Relaxed structures from a DFT study of these cases:
- tricarbonyl(trimethylenemethane)ruthenium adsorbed on a full inhibitor layer of pyridine (bound by pyridine → C5H4N* + H*; 3.8 per nm²) on bare C54-TiSi2(001)
- the reaction Ru(tmm)(CO)3 → Ru(tmm)(CO)2* + CO* (Ru(tmm)(CO)3 = tricarbonyl(trimethylenemethane)ruthenium) at a full inhibitor layer of pyridine (bound by pyridine → C5H4N* + H*; 3.8 per nm²) on bare C54-TiSi2(001)
- the reaction [C5H4N]* + Ru(tmm)(CO)3 → [C5H4N]Ru(tmm)(CO)2* + CO (Ru(tmm)(CO)3 = tricarbonyl(trimethylenemethane)ruthenium) at a full inhibitor layer of pyridine (bound by pyridine → C5H4N* + H*; 3.8 per nm²) on bare C54-TiSi2(001)
- tricarbonyl(trimethylenemethane)ruthenium adsorbed on a full inhibitor layer of pyridine (bound by pyridine → C5H4N* + H*; 3.8 per nm²), less one molecule per cell, on bare C54-TiSi2(001)
- the reaction Ru(tmm)(CO)3 → Ru(CO)3* + tmm* (Ru(tmm)(CO)3 = tricarbonyl(trimethylenemethane)ruthenium) at a full inhibitor layer of pyridine (bound by pyridine → C5H4N* + H*; 3.8 per nm²), less one molecule per cell, on bare C54-TiSi2(001)
- the reaction Ru(tmm)(CO)3 → Ru(tmm)(CO)2* + CO* (Ru(tmm)(CO)3 = tricarbonyl(trimethylenemethane)ruthenium) at a full inhibitor layer of pyridine (bound by pyridine → C5H4N* + H*; 3.8 per nm²), less one molecule per cell, on bare C54-TiSi2(001)
- the reaction [C5H4N]* + Ru(tmm)(CO)3 → [C5H4N]Ru(tmm)(CO)2* + CO (Ru(tmm)(CO)3 = tricarbonyl(trimethylenemethane)ruthenium) at a full inhibitor layer of pyridine (bound by pyridine → C5H4N* + H*; 3.8 per nm²), less one molecule per cell, on bare C54-TiSi2(001)

They can include metastable forms and reference structures, such as a clean host or a free molecule. Learned potentials proposed many of the starting structures, and made any amorphous part.

A slab (C32H31N5O3RuSi64Ti32), relaxed in r2SCAN+rVV10 with the first 48 atoms held:
168
Lattice="12.5473 0 0 -1.763 12.492 0 0 0 27.5" pbc="T T F"
Si 4.962 0.254 6
Ti 2.242 0.781 6
Si 12.07 1.307 6
Si 9.447 1.816 6
Ti 6.727 2.342 6
Si 4.008 2.869 6
Si 1.384 3.377 6
Ti 11.212 3.904 6
Si 8.493 4.43 6
Si 5.869 4.939 6
Ti 3.15 5.465 6
Si 0.43 5.992 6
Si 10.354 6.5 6
Ti 7.634 7.027 6
Si 4.915 7.553 6
Si 2.292 8.062 6
Ti -0.428 8.588 6
Si 9.4 9.115 6
Si 6.776 9.623 6
Ti 4.057 10.15 6
Si 1.338 10.676 6
Si -1.286 11.184 6
Ti 8.542 11.711 6
Si 5.822 12.238 6
Ti 0 0 8.127
Si 9.828 0.527 8.127
Si 7.204 1.035 8.127
Ti 4.485 1.562 8.127
Si 1.765 2.088 8.127
Si 11.689 2.596 8.127
Ti 8.97 3.123 8.127
Si 6.25 3.65 8.127
Si 3.627 4.158 8.127
Ti 0.907 4.684 8.127
Si 10.735 5.211 8.127
Si 8.112 5.719 8.127
Ti 5.392 6.246 8.127
Si 2.673 6.773 8.127
Si 0.049 7.281 8.127
Ti 9.877 7.808 8.127
Si 7.158 8.334 8.127
Si 4.534 8.842 8.127
Ti 1.815 9.369 8.127
Si -0.905 9.896 8.127
Si 9.019 10.404 8.127
Ti 6.299 10.931 8.127
Si 3.58 11.457 8.127
Si 0.956 11.965 8.127
Si 3.547 0.52 10.227
Si 5.41 2.584 10.24
Si 4.491 5.21 10.241
Si 9.09 6.68 10.207
Si 6.173 7.334 10.204
Si 0.856 8.347 10.243
Si 5.345 9.938 10.228
Ti 6.255 0.037 10.331
Si 0.905 1.023 10.256
Si 8.054 2.061 10.265
Ti 2.691 3.154 10.321
Si -0.018 3.646 10.291
Si 9.903 4.117 10.267
Ti 7.199 4.681 10.339
Si 1.82 5.75 10.253
Ti -0.863 6.197 10.261
Ti 8.101 9.315 10.292
Si 2.707 10.457 10.285
Ti 0.015 10.928 10.302
Si 9.872 11.426 10.264
Si 7.234 11.928 10.27
Ti 10.763 1.551 10.367
Ti 3.562 7.853 10.375
Si 10.772 8.812 10.384
Si 7.703 7.204 12.007
Si 3.277 1.724 12.23
Si 11.401 0.134 12.315
Ti 4.927 3.865 12.317
Ti 0.582 2.318 12.437
Si 7.764 3.165 12.389
Si -0.268 4.858 12.394
Ti 9.422 5.381 12.406
Si 4.165 6.359 12.357
Ti 1.435 7.064 12.401
Si 11.468 7.494 12.358
Ti 5.752 8.675 12.354
Si 0.497 9.571 12.397
Si 7.637 10.603 12.367
Si 4.957 11.141 12.369
Si -0.32 12.334 12.403
Ti 8.589 0.676 12.458
Si 2.32 4.639 12.533
Ti 10.393 10.184 12.502
Ti 2.213 11.741 12.491
Si 5.906 1.478 12.565
Si 10.447 3 12.579
Si 3.099 9.307 12.578
Si 6.886 5.217 13.055
H 4.95 7.246 13.457
H 6.931 9.659 13.54
H 5.68 11.991 13.546
H -0.586 9.97 13.571
H 0.641 11.801 13.614
C 10.307 7.495 13.831
N 9.745 8.748 14.036
C 2.418 3.828 14.243
C 10.301 2.281 14.341
N 1.549 2.759 14.333
C 5.618 0.933 14.363
N 9.448 1.2 14.393
N 2.059 7.595 14.416
C 2.983 8.606 14.355
N 2.949 12.404 14.455
H 10.564 5.502 14.625
C 10.022 6.443 14.72
C 8.883 8.895 15.053
H 3.907 5.009 15.228
H 8.481 9.893 15.193
C 3.233 4.162 15.324
H 6.863 2.319 15.414
H 11.574 3.599 15.446
H 4.408 9.781 15.435
H 0.819 1.212 15.487
C 6.156 1.502 15.518
C 1.505 2.048 15.476
C 10.896 2.754 15.512
C 3.659 9 15.51
O 10.627 11.544 15.506
C 9.237 0.588 15.576
H 1.021 6.24 15.579
C 1.762 7.034 15.602
H 6.802 12.229 15.554
C 9.076 6.606 15.725
H 1.844 11.163 15.673
C 2.582 11.958 15.67
C 8.498 7.86 15.894
H 8.813 5.773 16.367
C 3.172 3.428 16.501
C 2.287 2.351 16.574
C 10.708 11.188 16.59
C 10.661 2.129 16.728
H 7.763 8.048 16.664
C 3.353 8.417 16.732
C 5.79 1.023 16.765
C 9.816 1.016 16.755
C 2.373 7.422 16.779
H -0.74 8.349 16.847
C 3.101 12.471 16.841
H 3.807 3.68 17.342
H 0.938 10.052 17.447
H 2.212 1.74 17.465
H 11.131 2.49 17.636
H 3.859 8.735 17.637
H 9.601 0.489 17.677
H 6.209 1.456 17.666
H 2.093 6.946 17.71
C -1.146 8.442 17.847
H 2.776 12.07 17.793
H 10.654 7.709 18.127
C 0.481 10.124 18.426
Ru 10.824 10.543 18.382
C 8.946 10.252 18.567
O 7.82 10.064 18.671
C -0.355 9.051 18.869
H 1.018 10.704 19.166
C -1.675 12.263 19.217
O 0.138 0.804 19.711
C -1.034 9.286 20.107
H 10.779 8.565 20.442
H -0.526 9.846 20.882

A slab (C32H31N5O3RuSi64Ti32), relaxed in r2SCAN+rVV10 with the first 48 atoms held:
168
Lattice="12.5473 0 0 -1.763 12.492 0 0 0 27.5" pbc="T T F"
Si 4.962 0.254 6
Ti 2.242 0.781 6
Si 12.07 1.307 6
Si 9.447 1.816 6
Ti 6.727 2.342 6
Si 4.008 2.869 6
Si 1.384 3.377 6
Ti 11.212 3.904 6
Si 8.493 4.43 6
Si 5.869 4.939 6
Ti 3.15 5.465 6
Si 0.43 5.992 6
Si 10.354 6.5 6
Ti 7.634 7.027 6
Si 4.915 7.553 6
Si 2.292 8.062 6
Ti -0.428 8.588 6
Si 9.4 9.115 6
Si 6.776 9.623 6
Ti 4.057 10.15 6
Si 1.338 10.676 6
Si -1.286 11.184 6
Ti 8.542 11.711 6
Si 5.822 12.238 6
Ti 0 0 8.127
Si 9.828 0.527 8.127
Si 7.204 1.035 8.127
Ti 4.485 1.562 8.127
Si 1.765 2.088 8.127
Si 11.689 2.596 8.127
Ti 8.97 3.123 8.127
Si 6.25 3.65 8.127
Si 3.627 4.158 8.127
Ti 0.907 4.684 8.127
Si 10.735 5.211 8.127
Si 8.112 5.719 8.127
Ti 5.392 6.246 8.127
Si 2.673 6.773 8.127
Si 0.049 7.281 8.127
Ti 9.877 7.808 8.127
Si 7.158 8.334 8.127
Si 4.534 8.842 8.127
Ti 1.815 9.369 8.127
Si -0.905 9.896 8.127
Si 9.019 10.404 8.127
Ti 6.299 10.931 8.127
Si 3.58 11.457 8.127
Si 0.956 11.965 8.127
Si 3.546 0.543 10.247
Si 0.913 1.027 10.222
Si 8.975 6.751 10.235
Si 6.396 7.27 10.209
Ti 8.106 9.358 10.227
Si 9.887 11.413 10.248
Ti 6.276 0.024 10.332
Si 8.028 2.09 10.278
Si 5.376 2.601 10.292
Ti 2.652 3.146 10.32
Si -0.051 3.658 10.27
Si 9.877 4.161 10.255
Ti 7.157 4.65 10.258
Si 4.453 5.173 10.323
Si 1.814 5.716 10.282
Ti 11.653 6.252 10.32
Si 0.869 8.309 10.261
Si 10.848 8.841 10.299
Si 5.392 9.907 10.258
Si 2.755 10.42 10.276
Ti 0.054 10.925 10.267
Si 7.232 11.954 10.262
Ti 10.753 1.552 10.379
Ti 3.603 7.805 10.463
H 4.945 7.335 11.609
Si 8.668 8.029 12.249
Si 11.378 0.079 12.328
Si 3.303 1.787 12.265
Si 6.961 6.08 12.284
Si 0.551 9.574 12.346
Si 7.765 10.652 12.346
Si -0.324 12.319 12.337
Ti 8.566 0.726 12.412
Ti 0.495 2.253 12.383
Si -0.354 4.846 12.384
Ti 9.457 5.487 12.429
Ti 1.381 7.031 12.448
Ti 6.045 8.59 12.396
Si 4.955 11.094 12.363
Si 10.341 2.998 12.538
Si 7.698 3.388 12.468
Ti 4.994 3.875 12.537
Si 3.923 6.206 12.547
Ti 10.447 10.149 12.493
Ti 2.189 11.732 12.462
Si 5.912 1.399 12.553
Si 2.134 4.454 12.63
Si 11.212 7.574 12.573
Si 3.206 9.315 12.633
H 7.038 9.82 13.523
H -0.486 10.056 13.471
H 0.611 11.799 13.541
H 5.779 11.884 13.485
C 7.785 5.016 13.71
N 9.478 1.122 14.342
C 10.155 2.317 14.316
O 8.897 5.316 14.348
C 5.582 0.754 14.357
N 1.153 2.507 14.382
H 5.965 3.287 14.357
C 1.812 3.707 14.393
C 10.784 7.95 14.423
C 2.851 8.775 14.417
N 2.714 12.455 14.448
Ru 5.803 6.017 14.473
N 1.903 7.781 14.455
N 10.351 9.245 14.499
H 4.216 3.521 14.753
C 5.227 3.937 14.871
C 6.708 7.628 15.009
H 0.392 0.904 15.43
H 7.163 1.71 15.435
H 7.095 11.979 15.444
C 9.349 0.453 15.502
C 6.273 1.099 15.512
C 0.888 1.864 15.528
C 10.546 2.91 15.515
H 11.039 3.874 15.48
H 11.042 6.115 15.488
H 4.026 10.162 15.538
C 2.061 4.322 15.614
H 2.536 5.29 15.621
H 0.575 6.709 15.604
C 10.771 7.16 15.57
C 1.292 7.517 15.621
C 3.232 9.425 15.586
H 1.294 11.562 15.645
O 7.186 8.387 15.737
C 10.001 9.774 15.68
H 9.682 10.812 15.662
C 2.204 12.152 15.65
C 4.534 6.545 15.775
H 7.662 4.877 16.067
C 5.628 4.106 16.299
C 6.647 5.171 16.316
C 9.767 0.981 16.709
C 10.335 2.256 16.72
C 4.579 0.042 16.83
C 5.782 0.734 16.758
C 1.183 2.412 16.764
C 1.735 3.688 16.807
O 4.032 6.757 16.785
C 10.364 7.693 16.783
C 1.547 8.222 16.781
C 10.004 9.036 16.848
C 2.558 9.178 16.772
H 6.628 5.809 17.2
H 4.158 2.922 17.255
C 4.98 3.615 17.362
H 9.622 0.416 17.621
H 6.306 1.035 17.658
H 0.948 1.861 17.666
H 10.637 2.717 17.653
H 10.316 7.067 17.667
H 0.992 7.987 17.68
H 2.823 9.711 17.677
H 1.949 4.173 17.752
H 9.679 9.492 17.774
H 2.363 12.279 17.779
H 5.264 3.918 18.365

A slab (C32H31N5O3RuSi64Ti32), relaxed in r2SCAN+rVV10 with the first 48 atoms held:
168
Lattice="12.5473 0 0 -1.763 12.492 0 0 0 27.5" pbc="T T F"
Si 4.962 0.254 6
Ti 2.242 0.781 6
Si 12.07 1.307 6
Si 9.447 1.816 6
Ti 6.727 2.342 6
Si 4.008 2.869 6
Si 1.384 3.377 6
Ti 11.212 3.904 6
Si 8.493 4.43 6
Si 5.869 4.939 6
Ti 3.15 5.465 6
Si 0.43 5.992 6
Si 10.354 6.5 6
Ti 7.634 7.027 6
Si 4.915 7.553 6
Si 2.292 8.062 6
Ti -0.428 8.588 6
Si 9.4 9.115 6
Si 6.776 9.623 6
Ti 4.057 10.15 6
Si 1.338 10.676 6
Si -1.286 11.184 6
Ti 8.542 11.711 6
Si 5.822 12.238 6
Ti 0 0 8.127
Si 9.828 0.527 8.127
Si 7.204 1.035 8.127
Ti 4.485 1.562 8.127
Si 1.765 2.088 8.127
Si 11.689 2.596 8.127
Ti 8.97 3.123 8.127
Si 6.25 3.65 8.127
Si 3.627 4.158 8.127
Ti 0.907 4.684 8.127
Si 10.735 5.211 8.127
Si 8.112 5.719 8.127
Ti 5.392 6.246 8.127
Si 2.673 6.773 8.127
Si 0.049 7.281 8.127
Ti 9.877 7.808 8.127
Si 7.158 8.334 8.127
Si 4.534 8.842 8.127
Ti 1.815 9.369 8.127
Si -0.905 9.896 8.127
Si 9.019 10.404 8.127
Ti 6.299 10.931 8.127
Si 3.58 11.457 8.127
Si 0.956 11.965 8.127
Si 3.547 0.546 10.246
Si 0.926 1.025 10.212
Si -0.029 3.623 10.242
Si 9.878 4.127 10.243
Si 8.999 6.733 10.214
Si 0.853 8.326 10.246
Ti 8.112 9.341 10.239
Si 9.88 11.421 10.243
Ti 6.267 0.029 10.35
Ti 10.768 1.527 10.338
Si 8.047 2.076 10.268
Si 5.374 2.621 10.297
Ti 2.665 3.152 10.312
Ti 7.153 4.665 10.313
Si 4.436 5.21 10.341
Si 1.813 5.707 10.267
Ti 11.663 6.251 10.331
Si 6.45 7.215 10.282
Si 10.831 8.85 10.297
Si 5.395 9.895 10.266
Si 2.747 10.423 10.283
Ti 0.046 10.932 10.263
Si 7.224 11.947 10.261
Ti 3.576 7.822 10.432
H 4.99 7.314 11.495
Si 8.658 7.932 12.232
Si 11.386 0.118 12.314
Si 3.364 1.819 12.258
Si -0.3 4.773 12.345
Si 0.499 9.585 12.346
Si 7.736 10.643 12.334
Si -0.309 12.318 12.324
Ti 8.563 0.705 12.427
Ti 0.563 2.249 12.375
Si 7.713 3.282 12.419
Ti 9.62 5.466 12.351
Ti 1.285 7.012 12.404
Ti 5.992 8.565 12.421
Si 4.922 11.061 12.392
Si 10.531 2.909 12.526
Ti 10.431 10.194 12.482
Ti 2.199 11.75 12.471
Si 5.918 1.448 12.581
Ti 5.027 3.97 12.551
Si 2.159 4.464 12.635
Si 7.024 5.943 12.61
Si 3.837 6.327 12.558
Si 11.185 7.678 12.63
Si 3.126 9.281 12.644
H 7.08 9.786 13.506
H -0.508 10.109 13.496
H 0.628 11.823 13.543
H 5.739 11.884 13.503
C 8.178 4.704 13.613
N 9.434 1.137 14.349
C 10.205 2.271 14.3
H 6.091 3.67 14.29
O 9.195 5.027 14.336
C 5.578 0.854 14.381
N 1.242 2.46 14.37
C 1.864 3.678 14.393
N 1.734 7.747 14.416
C 2.667 8.751 14.42
N 4.504 0.019 14.463
Ru 5.4 6.418 14.454
C 10.651 8.095 14.462
N 10.177 9.375 14.492
H 4.378 3.647 14.896
C 5.309 4.227 14.859
C 6.004 8.134 14.99
H 0.547 0.811 15.392
H 11.246 3.753 15.436
C 9.252 0.5 15.521
C 6.219 1.274 15.54
C 1.027 1.779 15.504
H 7.077 1.93 15.469
C 10.672 2.835 15.488
H 0.394 6.622 15.496
H 9.273 10.902 15.541
H 6.91 12.075 15.481
C 2.127 4.268 15.623
H 2.556 5.256 15.638
H 10.824 6.261 15.555
C 10.512 7.295 15.595
C 1.085 7.451 15.552
C 2.973 9.411 15.605
C 9.623 9.876 15.602
H 3.764 10.15 15.602
H 7.717 5.588 15.696
O 6.31 8.987 15.723
H 1.323 11.607 15.653
C 2.215 12.222 15.661
C 4.264 6.626 15.952
C 6.723 5.71 16.106
C 5.874 4.51 16.214
C 9.737 0.999 16.713
C 10.431 2.211 16.7
C 1.361 2.293 16.744
C 9.903 7.8 16.736
C 1.27 8.157 16.726
C 4.553 0.159 16.845
C 5.722 0.907 16.784
C 1.882 3.583 16.806
C 2.249 9.144 16.757
C 9.468 9.12 16.75
H 6.733 6.329 17.004
O 3.834 6.757 17.012
H 4.62 3.235 17.351
C 5.396 3.989 17.356
H 9.552 0.459 17.634
H 1.182 1.706 17.635
H 10.796 2.646 17.622
H 9.753 7.162 17.6
H 0.688 7.901 17.602
H 8.979 9.548 17.615
H 6.213 1.25 17.686
H 2.461 9.682 17.674
H 2.122 4.044 17.757
H 2.329 12.392 17.79
H 5.733 4.366 18.315

A slab (C25H25N5Si64Ti32), relaxed in r2SCAN+rVV10 with the first 48 atoms held:
151
Lattice="12.5473 0 0 -1.763 12.492 0 0 0 25" pbc="T T F"
Si 4.962 0.254 6
Ti 2.242 0.781 6
Si 12.07 1.307 6
Si 9.447 1.816 6
Ti 6.727 2.342 6
Si 4.008 2.869 6
Si 1.384 3.377 6
Ti 11.212 3.904 6
Si 8.493 4.43 6
Si 5.869 4.939 6
Ti 3.15 5.465 6
Si 0.43 5.992 6
Si 10.354 6.5 6
Ti 7.634 7.027 6
Si 4.915 7.553 6
Si 2.292 8.062 6
Ti -0.428 8.588 6
Si 9.4 9.115 6
Si 6.776 9.623 6
Ti 4.057 10.15 6
Si 1.338 10.676 6
Si -1.286 11.184 6
Ti 8.542 11.711 6
Si 5.822 12.238 6
Ti 0 0 8.127
Si 9.828 0.527 8.127
Si 7.204 1.035 8.127
Ti 4.485 1.562 8.127
Si 1.765 2.088 8.127
Si 11.689 2.596 8.127
Ti 8.97 3.123 8.127
Si 6.25 3.65 8.127
Si 3.627 4.158 8.127
Ti 0.907 4.684 8.127
Si 10.735 5.211 8.127
Si 8.112 5.719 8.127
Ti 5.392 6.246 8.127
Si 2.673 6.773 8.127
Si 0.049 7.281 8.127
Ti 9.877 7.808 8.127
Si 7.158 8.334 8.127
Si 4.534 8.842 8.127
Ti 1.815 9.369 8.127
Si -0.905 9.896 8.127
Si 9.019 10.404 8.127
Ti 6.299 10.931 8.127
Si 3.58 11.457 8.127
Si 0.956 11.965 8.127
Si 3.547 0.524 10.237
Si 0.911 1.021 10.243
Si 5.395 2.57 10.24
Si 4.521 5.191 10.2
Si 8.957 6.753 10.215
Ti 6.267 0.032 10.348
Si 8.041 2.068 10.277
Ti 2.676 3.142 10.314
Si -0.055 3.66 10.295
Si 9.879 4.149 10.263
Ti 7.183 4.666 10.299
Si 1.775 5.744 10.26
Ti 11.65 6.233 10.314
Si 6.327 7.272 10.254
Si 0.854 8.319 10.253
Si 10.824 8.811 10.32
Ti 8.097 9.358 10.258
Si 5.391 9.914 10.251
Si 2.757 10.437 10.284
Ti 0.043 10.918 10.3
Si 9.886 11.418 10.272
Si 7.235 11.96 10.259
Ti 10.758 1.552 10.4
Ti 3.573 7.848 10.427
H 4.312 8.14 12.127
Si 3.308 1.759 12.24
Si 8.715 7.976 12.238
Ti 4.984 3.885 12.302
Ti 9.339 5.463 12.34
Si 3.924 6.137 12.282
Si 11.405 0.084 12.359
Ti 8.568 0.701 12.447
Ti 0.516 2.28 12.421
Si 7.738 3.242 12.383
Si -0.37 4.846 12.441
Si 6.594 6.092 12.367
Ti 1.383 7.023 12.426
Ti 6.054 8.668 12.382
Si 0.519 9.544 12.379
Si 7.765 10.692 12.365
Si 4.944 11.105 12.374
Si -0.279 12.348 12.39
Si 11.243 7.484 12.548
Ti 10.449 10.129 12.525
Ti 2.245 11.753 12.488
Si 5.935 1.517 12.585
Si 10.353 3.062 12.604
Si 2.18 4.484 12.579
Si 3.03 9.318 12.621
H -0.494 10.053 13.529
H 5.725 11.921 13.52
H 7.069 9.799 13.577
H 0.669 11.859 13.622
C 10.244 2.303 14.348
C 2.296 3.658 14.288
C 3.081 8.502 14.34
C 5.672 0.928 14.372
N 9.434 1.188 14.377
N 1.41 2.607 14.365
N 2.139 7.508 14.435
C 10.861 7.832 14.393
N 3.019 12.382 14.448
N 10.325 9.092 14.494
H 3.842 4.768 15.271
H 4.6 9.63 15.336
H 6.93 2.286 15.444
C 3.152 3.933 15.354
H 11.43 6.056 15.435
C 3.856 8.847 15.444
C 9.286 0.517 15.538
H 0.69 1.013 15.47
C 6.23 1.462 15.535
C 1.388 1.843 15.476
C 10.841 2.76 15.521
H 11.473 3.64 15.467
C 11.005 7.048 15.536
H 6.892 12.127 15.497
H 1.189 6.129 15.638
C 1.935 6.914 15.622
C 9.94 9.56 15.688
H 9.539 10.57 15.699
H 1.981 11.064 15.652
C 2.699 11.877 15.654
C 3.114 3.151 16.501
C 2.215 2.085 16.556
C 9.883 0.92 16.716
C 10.666 2.079 16.716
C 3.645 8.222 16.667
C 5.906 0.929 16.772
C 2.654 7.247 16.757
C 10.569 7.522 16.767
C 10.032 8.805 16.846
C 3.242 12.355 16.83
H 3.783 3.352 17.329
H 2.165 1.434 17.42
H 4.234 8.495 17.536
H 9.725 0.343 17.618
H 11.139 2.427 17.627
H 6.343 1.335 17.678
H 2.447 6.734 17.687
H 10.639 6.899 17.651
H 9.685 9.217 17.784
H 2.954 11.906 17.772
